Relaxed structures: F-43m SiGe(110) on F-43m YNiSb(110)

4 cells of SiGe(110) on 3 of YNiSb(110), with [1-10] along [1-1-2]; the film is strained by −1.2% and −1.2% in the plane and +0.8% along its normal. The learned potential PET-MAD placed the film on the substrate, for up to three pairs of terminations. DFT then relaxed up to 6 Å on each side of the interface, with the rest of the substrate held and the rest of the film rigid, and the same atoms of each slab alone.

The interface (Ge48H8Ni30Sb30Si48Y30), relaxed in r2SCAN+rVV10:
194
Lattice="4.4633 6.312 0 -8.9265 6.312 0 0 0 60.48" pbc="T T F"
Y -2.234 3.201 7.62
Y 2.229 3.201 7.62
Sb -6.695 6.377 7.559
Sb -2.231 6.377 7.559
Sb 2.232 6.377 7.559
Y -2.234 9.513 7.62
Ni -0.003 1.512 7.811
Ni -4.467 7.824 7.811
Ni -0.003 7.824 7.811
Sb -4.465 3.168 9.845
Sb -0.002 3.168 9.845
Sb -4.465 9.48 9.845
Ni -2.232 4.711 9.862
Ni 2.231 4.711 9.862
Y -4.463 6.306 9.868
Y 0.001 6.306 9.868
Ni -2.232 11.023 9.862
Y -4.463 12.618 9.868
Ni 0 1.578 12.095
Y -2.232 3.156 12.095
Y 2.232 3.156 12.095
Sb -6.695 6.312 12.095
Sb -2.232 6.312 12.095
Sb 2.232 6.312 12.095
Ni -4.463 7.89 12.095
Ni 0 7.89 12.095
Y -2.232 9.468 12.095
Y 0 0 14.327
Sb -4.463 3.156 14.327
Sb 0 3.156 14.327
Ni -6.695 4.734 14.327
Ni -2.232 4.734 14.327
Ni 2.232 4.734 14.327
Y -4.463 6.312 14.327
Y 0 6.312 14.327
Sb -4.463 9.468 14.327
Ni 0 1.578 16.558
Y -2.232 3.156 16.558
Y 2.232 3.156 16.558
Sb -6.695 6.312 16.558
Sb -2.232 6.312 16.558
Sb 2.232 6.312 16.558
Ni -4.463 7.89 16.558
Ni 0 7.89 16.558
Y -2.232 9.468 16.558
Y 0 0 18.79
Sb -4.463 3.156 18.79
Sb 0 3.156 18.79
Ni -6.695 4.734 18.79
Ni -2.232 4.734 18.79
Ni 2.232 4.734 18.79
Y -4.463 6.312 18.79
Y 0 6.312 18.79
Sb -4.463 9.468 18.79
Ni 0 1.578 21.021
Y -2.232 3.156 21.021
Y 2.232 3.156 21.021
Sb -6.695 6.312 21.021
Sb -2.232 6.312 21.021
Sb 2.232 6.312 21.021
Ni -4.463 7.89 21.021
Ni 0 7.89 21.021
Y -2.232 9.468 21.021
Sb -4.459 3.165 23.206
Ni -6.694 4.753 23.223
Ni -2.238 4.751 23.224
Y -0.011 6.315 23.248
Sb 0.033 3.166 23.272
Ni 2.242 4.72 23.257
Y -8.9 6.327 23.258
Y -4.478 6.328 23.256
Sb -4.495 9.474 23.272
Y -2.251 3.168 25.406
Sb 2.257 6.373 25.411
Ni -0.012 7.918 25.447
Y -2.191 9.459 25.38
Ni 0.039 1.608 25.529
Sb -6.663 6.334 25.542
Sb -2.303 6.313 25.489
Ni -4.479 7.896 25.546
Y 2.226 3.231 25.623
Sb -4.489 3.202 27.633
Ni -6.635 4.735 27.608
Ni -2.336 4.778 27.613
Y 0.013 6.235 27.582
Sb -4.284 9.508 27.577
Sb -0.143 3.12 27.699
Y 4.435 6.294 27.797
Y -4.476 6.365 27.973
Ni 2.174 4.057 28.746
Si -1.818 4.98 29.804
Ge -6.91 5.639 29.81
Si 0.572 8.003 29.91
Si -6.715 8.218 29.927
Ge -1.673 2.59 30.079
Ge 0.663 5.435 30.137
Ge -4.351 8.662 30.18
Si -4.896 10.963 30.187
Si -5.457 4.921 31.76
Ge -3.082 5.587 31.821
Ge -0.737 8.823 31.831
Si -2.953 7.94 31.969
Si -0.8 1.674 32.108
Ge 1.428 2.442 32.123
Si 1.337 4.824 32.294
Ge 3.532 5.63 32.253
Si -2.095 4.849 33.929
Ge -6.357 5.593 33.923
Si 0.227 8.058 33.937
Ge -4.119 8.757 33.945
Ge -1.987 2.486 34.004
Si -6.368 7.966 34.023
Si -4.133 11.13 34.047
Ge 0.118 5.684 34.079
Si -0.86 1.692 35.956
Ge 1.383 2.471 35.956
Si -5.323 4.848 35.956
Si 1.371 4.848 35.956
Ge -3.08 5.627 35.956
Ge 3.615 5.627 35.956
Si -3.092 8.004 35.956
Ge -0.849 8.783 35.956
Ge -1.964 2.471 37.927
Si -1.976 4.848 37.928
Ge -6.428 5.627 37.927
Ge 0.267 5.627 37.927
Si -6.439 8.004 37.928
Si 0.256 8.004 37.928
Ge -4.196 8.783 37.927
Si -4.208 11.159 37.928
Si -0.86 1.692 39.899
Ge 1.383 2.471 39.899
Si -5.323 4.848 39.899
Si 1.371 4.848 39.899
Ge -3.08 5.627 39.899
Ge 3.615 5.627 39.899
Si -3.092 8.004 39.899
Ge -0.849 8.783 39.899
Ge -1.964 2.471 41.871
Si -1.976 4.848 41.871
Ge -6.428 5.627 41.871
Ge 0.267 5.627 41.871
Si -6.439 8.004 41.871
Si 0.256 8.004 41.871
Ge -4.196 8.783 41.871
Si -4.208 11.159 41.871
Si -0.86 1.692 43.842
Ge 1.383 2.471 43.842
Si -5.323 4.848 43.842
Si 1.371 4.848 43.842
Ge -3.08 5.627 43.842
Ge 3.615 5.627 43.842
Si -3.092 8.004 43.842
Ge -0.849 8.783 43.842
Ge -1.964 2.471 45.814
Si -1.976 4.848 45.814
Ge -6.428 5.627 45.814
Ge 0.267 5.627 45.814
Si -6.439 8.004 45.814
Si 0.256 8.004 45.814
Ge -4.196 8.783 45.814
Si -4.208 11.159 45.814
Si -0.86 1.693 47.784
Ge 1.385 2.471 47.783
Si -5.324 4.849 47.784
Si 1.371 4.849 47.784
Ge -3.079 5.627 47.783
Ge 3.616 5.627 47.783
Si -3.092 8.005 47.784
Ge -0.847 8.783 47.783
Ge -1.962 2.471 49.752
Si -1.976 4.849 49.756
Ge -6.425 5.628 49.752
Ge 0.27 5.628 49.752
Si -6.439 8.005 49.756
Si 0.256 8.005 49.756
Ge -4.193 8.784 49.752
Si -4.207 11.161 49.756
Si -0.856 1.69 51.711
Ge 1.368 2.483 51.697
Si -5.319 4.846 51.711
Si 1.376 4.846 51.711
Ge -3.095 5.639 51.697
Ge 3.6 5.639 51.697
Si -3.087 8.002 51.711
Ge -0.864 8.795 51.697
H -1.591 2.213 52.9
H -2.35 5.111 52.933
H -6.055 5.369 52.9
H 0.64 5.369 52.9
H -6.813 8.267 52.933
H -0.118 8.267 52.933
H -3.823 8.525 52.9
H -4.581 11.423 52.933

The strained slab of F-43m SiGe(110) alone (Ge48H8Si48), relaxed in r2SCAN+rVV10:
104
Lattice="4.4633 6.312 0 -8.9265 6.312 0 0 0 38.4" pbc="T T F"
Ge -1.751 2.349 7.598
Ge -6.214 5.503 7.597
Ge 0.481 5.505 7.598
Ge -3.983 8.659 7.597
Si -1.609 4.616 8.37
Si -6.073 7.77 8.369
Si 0.622 7.773 8.369
Si -3.842 10.927 8.368
Si -0.877 1.733 9.819
Si -5.34 4.89 9.819
Si 1.355 4.889 9.82
Si -3.108 8.046 9.819
Ge 1.382 2.503 9.891
Ge -3.082 5.66 9.891
Ge 3.613 5.659 9.891
Ge -0.85 8.816 9.891
Ge -1.942 2.486 11.841
Ge -6.404 5.642 11.841
Ge 0.29 5.642 11.841
Ge -4.173 8.798 11.841
Si -1.963 4.868 11.878
Si -6.426 8.024 11.878
Si 0.268 8.024 11.878
Si -4.194 11.18 11.878
Si -0.855 1.719 13.838
Ge 1.388 2.498 13.838
Si -5.318 4.875 13.838
Si 1.377 4.875 13.838
Ge -3.075 5.654 13.838
Ge 3.62 5.654 13.838
Si -3.086 8.031 13.838
Ge -0.843 8.81 13.838
Ge -1.959 2.498 15.809
Si -1.97 4.875 15.809
Ge -6.422 5.654 15.809
Ge 0.273 5.654 15.809
Si -6.434 8.031 15.809
Si 0.261 8.031 15.809
Ge -4.191 8.81 15.809
Si -4.202 11.187 15.809
Si -0.855 1.719 17.781
Ge 1.388 2.498 17.781
Si -5.318 4.875 17.781
Si 1.377 4.875 17.781
Ge -3.075 5.654 17.781
Ge 3.62 5.654 17.781
Si -3.086 8.031 17.781
Ge -0.843 8.81 17.781
Ge -1.959 2.498 19.753
Si -1.97 4.875 19.753
Ge -6.422 5.654 19.753
Ge 0.273 5.654 19.753
Si -6.434 8.031 19.753
Si 0.261 8.031 19.753
Ge -4.191 8.81 19.753
Si -4.202 11.187 19.753
Si -0.855 1.719 21.724
Ge 1.388 2.498 21.724
Si -5.318 4.875 21.724
Si 1.377 4.875 21.724
Ge -3.075 5.654 21.724
Ge 3.62 5.654 21.724
Si -3.086 8.031 21.724
Ge -0.843 8.81 21.724
Ge -1.959 2.498 23.696
Si -1.97 4.875 23.696
Ge -6.422 5.654 23.696
Ge 0.273 5.654 23.696
Si -6.434 8.031 23.696
Si 0.261 8.031 23.696
Ge -4.191 8.81 23.696
Si -4.202 11.187 23.696
Si -0.855 1.72 25.666
Ge 1.39 2.498 25.665
Si -5.318 4.876 25.666
Si 1.377 4.876 25.666
Ge -3.073 5.654 25.665
Ge 3.622 5.654 25.665
Si -3.087 8.032 25.666
Ge -0.841 8.81 25.665
Ge -1.956 2.499 27.634
Si -1.97 4.876 27.638
Ge -6.42 5.655 27.634
Ge 0.275 5.655 27.634
Si -6.434 8.032 27.638
Si 0.261 8.032 27.638
Ge -4.188 8.811 27.634
Si -4.202 11.188 27.638
Si -0.85 1.717 29.593
Ge 1.373 2.51 29.579
Si -5.314 4.873 29.593
Si 1.381 4.873 29.593
Ge -3.09 5.666 29.579
Ge 3.605 5.666 29.579
Si -3.082 8.029 29.593
Ge -0.858 8.822 29.579
H -1.586 2.24 30.782
H -2.344 5.138 30.815
H -6.049 5.396 30.782
H 0.646 5.396 30.782
H -6.807 8.294 30.815
H -0.112 8.294 30.815
H -3.818 8.552 30.782
H -4.576 11.45 30.815
